Relaxed crystal structures

NbMoPt6 (P4/mmm), relaxed in r2SCAN+rVV10:
{"group": "P4/mmm", "cell": {"a": 3.902, "c": 8.016}, "sites": [["Mo", "1a", 0, 0, 0], ["Nb", "1d", 0.5, 0.5, 0.5], ["Pt", "1c", 0.5, 0.5, 0], ["Pt", "1b", 0, 0, 0.5], ["Pt", "4i", 0, 0.5, 0.249]]}

IrNbMoO6 (P42nm), relaxed in r2SCAN+rVV10:
{"group": "P4_2nm", "cell": {"a": 4.782, "c": 8.763}, "sites": [["Nb", "2a", 0, 0, 0], ["Mo", "2a", 0, 0, 0.3055], ["Ir", "2a", 0, 0, 0.655], ["O", "4c", 0.298, 0.298, -0.018], ["O", "4c", 0.2876, 0.2876, 0.3203], ["O", "4c", 0.2865, 0.2865, 0.6519]]}

Nb3Mo3Te8 (R3), relaxed in r2SCAN+rVV10:
{"group": "R3", "cell": {"a": 10.312, "c": 12.033}, "sites": [["Mo", "9b", 0.0182, 0.1586, 0.401], ["Nb", "9b", 0.9738, 0.8264, 0.6066], ["Te", "9b", 0.327, 0.2946, 0.4188], ["Te", "9b", 0.6674, 0.7024, 0.5879], ["Te", "3a", 0, 0, 0.2157], ["Te", "3a", 0, 0, 0.7931]]}

OsNb3Mo2Te8 (P1), relaxed in r2SCAN+rVV10:
{"group": "P1", "cell": {"a": 7.161, "b": 7.225, "c": 7.184, "alpha": 94.85, "beta": 90.95, "gamma": 92.87}, "sites": [["Os", "1a", 0.419, 0.541, 0.246], ["Mo", "1a", 0.2437, 0.4169, 0.5486], ["Mo", "1a", 0.5361, 0.2414, 0.4163], ["Nb", "1a", 0.5585, 0.4638, 0.7848], ["Nb", "1a", 0.7603, 0.5769, 0.4467], ["Nb", "1a", 0.4497, 0.7612, 0.5897], ["Te", "1a", 0.7295, 0.3629, 0.1139], ["Te", "1a", 0.1228, 0.7309, 0.3857], ["Te", "1a", 0.3743, 0.1225, 0.7344], ["Te", "1a", 0.2437, 0.6353, 0.9028], ["Te", "1a", 0.8757, 0.2648, 0.6161], ["Te", "1a", 0.6257, 0.8704, 0.2607], ["Te", "1a", 0.2185, 0.2164, 0.2075], ["Te", "1a", 0.789, 0.795, 0.7915]]}

IrNb3Mo2Te8 (P1), relaxed in r2SCAN+rVV10:
{"group": "P1", "cell": {"a": 7.146, "b": 7.144, "c": 7.245, "alpha": 95.86, "beta": 90.19, "gamma": 92.42}, "sites": [["Ir", "1a", 0.419, 0.541, 0.248], ["Mo", "1a", 0.2402, 0.4136, 0.5653], ["Mo", "1a", 0.5385, 0.2409, 0.4342], ["Nb", "1a", 0.5627, 0.4693, 0.8138], ["Nb", "1a", 0.7691, 0.5775, 0.4623], ["Nb", "1a", 0.4524, 0.7461, 0.6147], ["Te", "1a", 0.7343, 0.3579, 0.1317], ["Te", "1a", 0.1295, 0.7328, 0.4023], ["Te", "1a", 0.3779, 0.1218, 0.749], ["Te", "1a", 0.2359, 0.6346, 0.9186], ["Te", "1a", 0.8746, 0.263, 0.6346], ["Te", "1a", 0.6288, 0.8679, 0.2849], ["Te", "1a", 0.2239, 0.2155, 0.2243], ["Te", "1a", 0.7934, 0.7919, 0.8135]]}

Nb4MoTe4 (I4/m), relaxed in r2SCAN+rVV10:
{"group": "I4/m", "cell": {"a": 9.963, "c": 4.237}, "sites": [["Mo", "2a", 0, 0, 0], ["Nb", "8h", 0.3355, 0.4, 0], ["Te", "8h", 0.0643, 0.2772, 0]]}

NbMo4As4 (I4/m), relaxed in r2SCAN+rVV10:
{"group": "I4/m", "cell": {"a": 9.683, "c": 3.282}, "sites": [["Nb", "2a", 0, 0, 0], ["Mo", "8h", 0.2977, 0.3773, 0], ["As", "8h", 0.0581, 0.2846, 0]]}

NbW2Mo2As4 (P4/m), relaxed in r2SCAN+rVV10:
{"group": "P4/m", "cell": {"a": 9.677, "c": 3.285}, "sites": [["Nb", "1a", 0, 0, 0], ["Nb", "1d", 0.5, 0.5, 0.5], ["W", "4j", 0.2984, 0.3766, 0], ["Mo", "4k", 0.7969, 0.8774, 0.5], ["As", "4j", 0.0585, 0.2844, 0], ["As", "4k", 0.5563, 0.7869, 0.5]]}

IrNb3Mo2Te8 (Cm), relaxed in r2SCAN+rVV10:
{"group": "Cm", "cell": {"a": 20.807, "b": 7.368, "c": 10.505, "beta": 119.26}, "sites": [["Ir", "4b", 0, 0.2487, 0], ["Nb", "2a", 0.0109, 0, 0.2318], ["Nb", "2a", 0.3077, 0, 0.1157], ["Nb", "2a", 0.4586, 0, 0.5277], ["Nb", "2a", 0.5114, 0, 0.2326], ["Nb", "2a", 0.8086, 0, 0.1181], ["Nb", "2a", 0.9586, 0, 0.5312], ["Mo", "4b", 0.0666, 0.2637, 0.7237], ["Mo", "4b", 0.2131, 0.2499, 0.1404], ["Te", "2a", 0.0908, 0, 0.9533], ["Te", "2a", 0.0992, 0, 0.5753], ["Te", "2a", 0.2873, 0, 0.3556], ["Te", "2a", 0.3983, 0, 0.9548], ["Te", "2a", 0.5894, 0, 0.957], ["Te", "2a", 0.6002, 0, 0.5656], ["Te", "2a", 0.787, 0, 0.3568], ["Te", "2a", 0.898, 0, 0.9521], ["Te", "4b", 0.1159, 0.2493, 0.2659], ["Te", "4b", 0.2286, 0.2528, 0.8971], ["Te", "4b", 0.4255, 0.2495, 0.6855], ["Te", "4b", 0.4263, 0.251, 0.2953]]}
